Relaxed surfaces of LiCu2Te2 (Pmma)

Miller indices refer to the conventional cell with roughly a = 5.8 Å, b = 5.8 Å, c = 6.6 Å. A slab's termination, or an adsorbate's site, needn't be the most stable one. Unless it was free, the lattice is the bulk crystal's, which may come from another functional.

A (001) slab (8 Cu, 4 Li and 8 Te atoms), relaxed in r2SCAN:
20
Lattice="5.6561 0 0 0 5.8484 0 0 0 24.8439" pbc="T T F"
Li 4.242 0 7.328
Te 1.414 0 7.547
Te 4.242 2.924 7.453
Cu 0.038 1.58 9.169
Cu 2.79 1.58 9.169
Cu 0.038 4.269 9.169
Cu 2.79 4.269 9.169
Te 4.242 0 10.726
Te 1.414 2.924 10.921
Li 1.414 0 11.22
Li 4.242 0 13.624
Te 4.242 2.924 13.923
Te 1.414 0 14.118
Cu 2.866 1.58 15.675
Cu 5.618 1.58 15.675
Cu 2.866 4.269 15.675
Cu 5.618 4.269 15.675
Te 4.242 0 17.297
Te 1.414 2.924 17.391
Li 1.414 0 17.516
